Relaxed surfaces of PoGa15As15Cd (Cm)

Miller indices refer to the conventional cell with roughly a = 14.0 Å, b = 8.1 Å, c = 13.3 Å, beta = 90.1°. A slab's termination, or an adsorbate's site, needn't be the most stable one. Unless it was free, the lattice is the bulk crystal's, which may come from another functional.

A (010) slab (45 As, 3 Cd, 45 Ga and 3 Po atoms), relaxed in r2SCAN:
96
Lattice="13.3593 0 0 0.0316 13.9586 0 0 0 26.7091" pbc="T T F"
As 2.403 10.374 6.767
As 12.479 7.947 7.209
As 5.868 8.077 7.205
As 9.253 10.539 7.192
Ga 3.536 8.502 7.69
Ga 0.248 9.996 7.711
Ga 10.255 8.484 7.887
Ga 7.004 10.088 7.873
Po 2.444 0.375 8.797
Cd 3.231 11.533 8.979
As 9.274 0.086 9.149
As 12.54 4.552 9.13
As 5.87 4.588 9.169
Ga 13.239 6.904 9.309
As 2.42 7.022 9.312
Ga 6.519 6.953 9.305
As 12.456 11.524 9.31
As 5.862 11.645 9.331
Ga 9.913 11.654 9.298
As 9.054 6.968 9.365
Ga 0.084 13.677 9.732
Ga 10.302 4.934 9.8
Ga 3.613 4.953 9.81
Ga 7.055 13.676 9.796
As 2.362 3.434 11.177
Ga 13.251 3.553 11.234
Ga 3.334 8.366 11.201
Ga 9.944 1.063 11.282
Ga 3.321 1.192 11.298
As 5.822 1.226 11.313
As 9.159 3.429 11.314
Ga 6.678 3.601 11.26
As 12.405 8.133 11.311
As 5.801 8.177 11.342
As 2.407 10.598 11.311
As 12.437 1.186 11.377
Ga 9.927 8.168 11.375
Ga 13.315 10.423 11.409
Ga 6.657 10.487 11.377
As 9.139 10.49 11.358
As 2.469 0.03 13.355
Ga 6.603 0.039 13.355
As 9.099 0.017 13.355
Cd 3.438 4.328 13.355
As 5.984 4.638 13.355
Ga 9.944 4.599 13.355
As 12.438 4.581 13.355
Po 2.384 7.022 13.355
Ga 6.613 6.994 13.355
As 9.111 6.959 13.355
Ga 13.006 6.97 13.355
Ga 3.286 11.628 13.355
As 5.781 11.67 13.355
Ga 9.961 11.652 13.355
As 12.448 11.656 13.355
Ga 13.367 13.954 13.355
As 12.437 1.186 15.332
Ga 9.927 8.168 15.334
Ga 13.315 10.423 15.3
Ga 6.657 10.487 15.332
Ga 9.944 1.063 15.427
Ga 3.321 1.192 15.411
As 5.822 1.226 15.397
As 9.159 3.429 15.395
Ga 6.678 3.601 15.449
As 12.405 8.133 15.398
As 5.801 8.177 15.367
As 9.139 10.49 15.351
As 2.407 10.598 15.398
As 2.362 3.434 15.532
Ga 13.251 3.553 15.475
Ga 3.334 8.366 15.508
Ga 10.302 4.934 16.909
Ga 3.613 4.953 16.899
Ga 7.055 13.676 16.913
Ga 0.084 13.677 16.977
As 9.054 6.968 17.344
Ga 13.239 6.904 17.4
As 2.42 7.022 17.397
Ga 6.519 6.953 17.404
As 12.456 11.524 17.399
As 5.862 11.645 17.378
Ga 9.913 11.654 17.411
As 5.87 4.588 17.54
As 9.274 0.086 17.56
As 12.54 4.552 17.579
Cd 3.231 11.533 17.73
Po 2.444 0.375 17.912
Ga 10.255 8.484 18.822
Ga 7.004 10.088 18.836
Ga 3.536 8.502 19.02
Ga 0.248 9.996 18.998
As 12.479 7.947 19.5
As 5.868 8.077 19.504
As 9.253 10.539 19.518
As 2.403 10.374 19.942
